Relaxed point defects in TeSbInZn7Mg2O16 (C2221)

Each is one defect in a periodic cell, named by the atoms that it adds and removes. Nearby atoms may have rearranged, and its site needn't be the most stable one. Unless it was free, the lattice is the bulk crystal's, which may come from another functional.

Li in place of one Zn atom (In4LiMg8O64Sb4Te4Zn27, charge +1), loosely relaxed in r2SCAN:
112
Lattice="-12.1131 0 0 -6.0565 -6.1127 8.5845 -6.0565 6.1127 8.5845" pbc="T T T"
O -10.592 -0.082 1.938
O -7.5 -0.211 2.141
O -4.616 -0.285 2.182
O -13.633 -0.118 2.391
Zn -10.606 1.512 3.187
Zn -4.487 1.348 3.276
O -9.098 -1.556 4.21
O -6.135 -1.571 4.152
O -14.975 -1.401 4.252
O -12.284 -1.432 4.283
Te -13.595 -0.03 4.327
In -7.707 0.012 4.279
O -12.263 1.372 4.33
Zn -7.68 -2.985 4.405
O -14.943 1.375 4.363
O -9.065 1.605 4.355
O -6.077 1.565 4.424
Zn -13.729 3.106 4.375
Zn -10.62 -1.512 5.406
Zn -4.538 -1.529 5.392
O -13.636 0.08 6.247
Mg -9.12 -4.428 6.291
Mg -15.25 -4.478 6.385
Sb -12.15 -4.495 6.435
O -13.621 -3.191 6.36
O -10.682 -3.189 6.446
O -7.669 -3.121 6.438
O -7.49 0.226 6.423
O -4.591 0.214 6.424
Sb -6.037 1.613 6.438
Mg -9.138 1.67 6.378
Zn -12.092 1.823 6.44
O -7.493 2.947 6.377
O -13.643 3.047 6.359
Zn -6.094 -4.322 6.461
O -16.667 -3.091 6.507
Mg -15.049 1.653 6.478
O -4.58 2.935 6.484
O -10.544 3.059 6.515
O -10.554 0.111 6.617
Zn -13.611 -1.533 7.446
Zn -7.576 -1.506 7.495
Zn -13.64 4.598 7.495
Zn -7.557 4.612 7.465
O -12.092 -4.54 8.413
O -5.976 1.542 8.429
O -15.339 -4.716 8.538
Zn -16.536 -2.994 8.492
Li -10.667 -2.936 8.453
Te -10.587 -0.011 8.538
O -9.249 1.402 8.541
O -15.11 1.568 8.481
Zn -10.452 3.15 8.496
In -10.558 -6.028 8.648
O -18.051 -4.74 8.57
O -11.944 -1.387 8.571
O -9.256 -1.39 8.599
In -16.489 -0.005 8.574
O -11.919 1.393 8.553
O -18.009 4.705 8.609
O -15.314 4.725 8.643
Te -16.68 6.102 8.589
O -15.099 -1.574 8.681
O -18.091 -1.549 8.746
Zn -16.53 3.001 8.675
O -12.057 4.566 8.745
O -9.082 4.7 8.67
O -9.323 -4.269 9.232
Zn -13.635 -4.584 9.668
Zn -13.597 1.534 9.67
Zn -7.559 1.504 9.674
Zn -7.406 -4.604 9.878
O -10.109 -3.525 10.317
O -10.613 -0.196 10.505
Mg -9.085 -1.705 10.643
Zn -12.234 -1.543 10.589
O -16.677 -2.929 10.687
Mg -15.061 -1.659 10.693
Sb -18.12 -1.58 10.749
O -19.61 -0.224 10.718
O -16.686 -0.199 10.729
O -16.643 3.088 10.665
O -10.664 3.148 10.66
Zn -18.189 4.305 10.731
Sb -12.137 4.464 10.738
Mg -9.024 4.47 10.689
O -13.523 -2.987 10.771
O -19.549 -2.917 10.837
O -7.624 3.073 10.777
O -13.6 3.17 10.78
Mg -15.229 4.47 10.78
O -13.665 -0.06 10.93
Zn -10.645 1.474 11.735
Zn -16.694 1.528 11.764
O -9.172 -1.635 12.683
O -18.213 -1.517 12.745
Zn -13.683 -3.084 12.771
O -14.97 -1.383 12.816
O -12.283 -1.37 12.825
Zn -19.839 2.967 12.765
In -19.877 -0.044 12.866
Te -13.632 0.017 12.873
O -14.989 1.405 12.877
O -12.305 1.411 12.903
O -18.266 1.516 13.024
O -9.149 1.523 12.952
Zn -16.637 -1.487 13.998
Zn -10.621 -1.515 13.983
O -13.706 0.121 14.812
O -19.642 0.198 15.009
O -16.682 0.261 15.079
O -22.717 0.082 15.239

Li in place of one Zn atom (In4LiMg8O64Sb4Te4Zn27, atomic moments summing to 0.9 μB), loosely relaxed in r2SCAN:
112
Lattice="-12.1131 0 0 -6.0565 -6.1127 8.5845 -6.0565 6.1127 8.5845" pbc="T T T"
Te -10.605 0.002 0.002
In -4.41 0.006 0.033
O -10.575 -0.087 1.933
O -4.604 -0.257 2.132
O -7.52 -0.222 2.14
O -13.629 -0.1 2.354
Zn -10.621 1.511 3.172
Li -4.546 1.505 3.201
O -6.129 -1.565 4.146
O -9.109 -1.557 4.212
O -14.968 -1.396 4.248
Zn -7.663 2.991 4.215
O -12.29 -1.401 4.274
Te -13.623 0.012 4.295
In -7.698 0.009 4.289
O -12.258 1.386 4.317
Zn -7.689 -2.997 4.38
O -14.94 1.39 4.354
O -9.11 1.574 4.373
Zn -13.771 3.089 4.366
O -6.158 1.56 4.463
Zn -10.627 -1.503 5.407
Zn -4.539 -1.503 5.377
O -13.624 0.088 6.239
Mg -15.217 -4.464 6.397
Sb -12.119 -4.516 6.438
Zn -6.053 -4.318 6.437
O -13.573 -3.189 6.382
O -7.603 -3.085 6.38
O -4.602 0.213 6.441
Mg -9.155 1.65 6.395
Sb -6.059 1.609 6.427
Zn -12.116 1.78 6.428
O -7.526 2.935 6.409
O -13.648 3.037 6.365
Mg -9.016 -4.471 6.48
O -10.655 -3.179 6.509
O -16.629 -3.073 6.501
O -7.52 0.212 6.453
Mg -15.07 1.639 6.46
O -4.593 2.933 6.508
O -10.581 3.034 6.506
O -10.576 0.098 6.645
Zn -13.605 -1.512 7.452
Zn -7.568 -1.51 7.482
Zn -13.63 4.588 7.493
Zn -7.543 4.596 7.47
O -12.054 -4.562 8.43
O -5.985 1.543 8.429
O -15.304 -4.718 8.535
O -9.071 -4.517 8.519
Zn -16.533 -2.999 8.495
O -9.252 1.394 8.535
O -15.107 1.567 8.493
Zn -10.479 3.117 8.499
O -17.998 -4.712 8.563
Zn -10.5 -3.091 8.643
O -11.941 -1.389 8.591
O -9.253 -1.387 8.628
In -16.501 0.002 8.58
Te -10.608 0.01 8.576
O -11.942 1.399 8.56
O -17.995 4.72 8.608
O -15.307 4.723 8.636
O -15.106 -1.566 8.675
O -18.1 -1.548 8.736
Zn -16.535 3.003 8.666
O -12.06 4.55 8.728
O -9.058 4.559 8.666
Zn -13.618 -4.609 9.692
Zn -7.542 -4.606 9.724
Zn -13.599 1.523 9.705
Zn -7.566 1.524 9.671
O -10.587 -0.099 10.517
O -10.597 -3.022 10.595
O -16.699 -2.928 10.674
Zn -12.101 -1.767 10.729
Sb -18.163 -1.604 10.728
Mg -15.063 -1.643 10.689
O -19.619 -0.213 10.726
O -16.709 -0.212 10.733
O -16.636 3.085 10.663
O -10.659 3.155 10.665
Zn -18.179 4.336 10.733
Sb -12.103 4.51 10.733
Mg -9.029 4.476 10.697
O -13.621 -3.023 10.795
O -19.63 -2.927 10.782
Mg -9.158 -1.648 10.762
O -19.715 3.08 10.796
O -13.574 3.183 10.79
Mg -15.212 4.472 10.775
O -13.636 -0.097 10.941
Zn -16.654 1.521 11.776
Zn -10.626 1.512 11.756
O -18.239 -1.547 12.722
O -9.126 -1.569 12.778
O -14.967 -1.398 12.824
O -12.275 -1.394 12.848
Zn -19.808 3.01 12.79
In -19.839 -0.005 12.875
Te -13.617 -0.002 12.882
O -14.976 1.388 12.927
O -12.288 1.394 12.902
O -18.232 1.543 13.031
O -21.226 1.561 12.963
Zn -16.655 -1.516 13.974
Zn -10.622 -1.526 14.009
O -13.649 0.091 14.814
O -19.626 0.208 15.021
O -16.711 0.216 15.035
O -22.691 0.092 15.236

Li in place of one Zn atom (In8LiMg16O128Sb8Te8Zn55, charge -1), relaxed in r2SCAN:
224
Lattice="12.1131 0 8.5845 -12.1131 0 8.5845 0 -12.2254 8.5845" pbc="T T T"
O 1.538 -0.085 1.933
Zn 0 -1.799 2.147
O -1.538 -0.085 2.359
Zn -1.643 -3.107 4.204
O 2.998 -1.565 4.204
O -2.864 -1.387 4.242
O -0.174 -1.396 4.265
In 4.393 -0.002 4.292
O -0.071 -4.562 4.443
Zn -4.542 -1.495 5.404
Zn 1.485 -1.516 5.411
O -1.456 -5.896 6.436
O 1.45 -5.896 6.435
Mg -3.105 -4.466 6.393
Sb -0.005 -4.504 6.437
O -1.463 -3.177 6.39
O 4.517 -3.082 6.377
Mg 3.103 -4.469 6.479
O 1.46 -3.184 6.492
O -4.516 -3.079 6.494
Zn -1.519 -7.628 7.484
Zn -7.553 -1.501 7.49
Zn -1.504 -1.495 7.471
Zn 4.543 -1.521 7.493
O 0.066 -4.566 8.432
Zn 1.644 -9.115 8.495
O -3.195 -4.714 8.525
O 3.06 -4.548 8.495
Zn -4.42 -2.97 8.482
Zn 7.696 -3.018 8.502
O 0.172 -10.831 8.559
O -3.192 -7.5 8.637
Te -4.551 -6.107 8.581
In 1.667 -6.112 8.582
O -5.886 -4.714 8.553
O 6.246 -4.707 8.561
O -9.246 -1.392 8.637
O 0.174 -1.395 8.608
O 2.866 -1.393 8.641
Te -10.604 -0.001 8.584
Te 1.51 0.001 8.586
In 7.721 -0.003 8.587
O 0.065 -7.656 8.732
O 3.055 -7.675 8.67
Zn 1.639 -3.11 8.675
O 9.115 -1.565 8.678
O -5.978 -1.533 8.74
O -3.013 -1.54 8.677
O 6.125 -1.546 8.74
Zn -1.488 -10.712 9.704
Zn -7.544 -4.598 9.699
Zn -1.521 -4.593 9.676
Zn 4.586 -4.606 9.694
O -4.519 -6.193 10.514
O 7.603 -6.199 10.519
O 1.541 -0.086 10.52
O -4.513 -9.149 10.665
O 1.458 -9.04 10.674
Zn 6.078 -7.997 10.668
Zn -6.053 -7.909 10.733
Mg 3.105 -7.755 10.685
Sb -0.002 -7.716 10.726
O -1.454 -6.322 10.726
O 1.45 -6.323 10.729
O -10.569 -3.034 10.666
O 1.54 -3.033 10.669
O -4.596 -2.934 10.676
O 7.521 -2.927 10.683
Zn -0.002 -1.792 10.73
Sb -6.054 -1.606 10.728
Mg -2.957 -1.64 10.687
Sb 6.058 -1.607 10.735
Mg 9.159 -1.645 10.694
O -7.511 -0.218 10.73
O 4.603 -0.216 10.733
O 7.508 -0.211 10.736
O 4.489 -9.162 10.796
O -1.463 -9.039 10.778
Mg -3.105 -7.754 10.769
O -1.544 -3.032 10.793
O 10.571 -3.036 10.794
O -7.517 -2.932 10.782
O 4.597 -2.932 10.782
Mg -9.156 -1.644 10.771
Mg 2.956 -1.646 10.775
O -4.6 -0.226 10.758
O -7.597 -6.194 10.941
O 4.505 -6.195 10.94
O -1.529 -0.088 10.951
Zn 7.545 -4.613 11.743
Zn -4.548 -10.704 11.8
Zn 1.492 -10.706 11.757
Zn -10.6 -4.597 11.782
Zn -4.57 -4.595 11.76
Zn 1.522 -4.597 11.786
O -0.066 -7.656 12.719
O -6.127 -1.554 12.726
O 5.989 -1.551 12.728
Zn -7.686 -9.226 12.796
Zn 4.424 -9.224 12.784
O -3.061 -7.668 12.778
O 9.058 -7.678 12.779
O -8.922 -7.503 12.818
O -6.23 -7.503 12.844
O 3.188 -7.505 12.822
O 5.876 -7.521 12.844
Zn -1.639 -3.112 12.788
O 3.003 -1.564 12.788
O -2.861 -1.396 12.828
Te -1.508 -12.22 12.88
O -2.861 -10.83 12.929
O -0.171 -10.826 12.896
Te -7.565 -6.112 12.875
In -1.665 -6.115 12.88
Te 4.554 -6.12 12.865
In 10.44 -6.114 12.865
O -8.923 -4.72 12.929
O -6.233 -4.713 12.901
O 3.194 -4.723 12.934
O 5.885 -4.72 12.898
O -0.171 -1.402 12.857
Te -1.505 -0.003 12.881
O -6.132 -10.685 13.032
O 2.998 -10.665 12.97
O 5.984 -10.688 13.037
Zn -1.646 -9.112 12.963
O -0.067 -4.567 13.028
O -3.058 -4.549 12.967
O 9.053 -4.547 12.964
Zn -7.69 -3.003 12.967
Zn 4.423 -3.006 12.967
Zn -10.594 -7.629 13.97
Zn -4.569 -7.638 14.005
Zn 1.513 -7.632 13.97
Zn 7.54 -7.634 13.976
Zn -4.541 -1.517 13.968
Zn 1.493 -1.519 13.997
O -1.528 -12.13 14.808
O -7.601 -6.027 14.806
O 4.52 -6.03 14.804
O -1.527 -9.176 14.945
O -7.511 -12.004 15.026
O -4.603 -12.011 15.032
O 4.602 -12.016 15.029
O 7.51 -12.014 15.025
Mg -9.151 -10.58 14.982
Sb -6.041 -10.6 15.044
Mg 2.955 -10.583 14.983
Sb 6.056 -10.622 15.026
Zn -0.004 -10.425 15.027
O -7.523 -9.29 14.964
O -4.592 -9.299 15.028
O 4.595 -9.299 14.974
O 10.571 -9.192 14.957
O -1.452 -5.9 15.024
O 1.454 -5.9 15.02
Mg -3.107 -4.474 14.987
Sb -0.003 -4.51 15.025
Zn -6.051 -4.324 15.034
Zn 6.056 -4.316 15.016
O -1.461 -3.184 14.97
O 4.515 -3.074 14.964
Mg 9.16 -10.583 15.062
Mg -2.963 -10.543 15.095
O 7.517 -9.297 15.076
O -10.571 -9.192 15.086
O 1.546 -9.193 15.087
Mg 3.107 -4.471 15.062
O 1.462 -3.188 15.076
O -4.513 -3.075 15.086
O 1.543 -12.144 15.237
O -4.524 -6.025 15.23
O 7.595 -6.032 15.232
Zn 4.57 -7.626 16.047
Zn -7.527 -7.63 16.058
Zn -1.56 -7.638 16.098
Zn -1.489 -1.518 16.054
O -6.002 -10.681 17.017
O 6.125 -10.68 17.02
O 0.069 -4.566 17.018
O -9.253 -10.835 17.115
O 0.186 -10.826 17.148
O 2.872 -10.837 17.116
O 9.115 -10.664 17.078
O -2.967 -10.65 17.073
Zn 1.636 -9.117 17.082
O -3.193 -4.723 17.109
O 3.056 -4.556 17.077
In -4.381 -12.142 17.207
O -5.911 -7.482 17.204
O -3.195 -7.504 17.228
O 6.231 -7.507 17.194
Te -4.546 -6.142 17.17
In 1.659 -6.118 17.168
O 0.176 -1.399 17.195
Li -4.4 -9.225 17.262
Zn 7.696 -9.222 17.257
O 0.066 -7.663 17.321
O 3.059 -7.676 17.257
Zn 1.642 -3.111 17.256
Zn -7.549 -10.712 18.245
Zn -1.507 -10.704 18.279
Zn 4.542 -10.711 18.27
Zn -1.531 -4.601 18.258
O -4.509 -9.179 19.253
O 1.467 -9.039 19.264
Mg -3.123 -7.809 19.322
Mg 3.106 -7.758 19.274
Sb 0.001 -7.718 19.316
O -1.445 -6.326 19.311
O 1.458 -6.326 19.318
O 4.518 -9.146 19.382
O -1.444 -9.049 19.386
Zn 1.488 -10.708 20.343
Zn -4.539 -10.696 20.362
O -0.062 -7.653 21.312
In 4.399 -12.223 21.472
O -2.86 -10.843 21.526
O -0.168 -10.834 21.493
O 2.996 -10.664 21.549
Zn -1.642 -9.117 21.544
O -1.533 -12.146 23.401
Zn 0.002 -10.429 23.606
O 1.538 -12.143 23.82
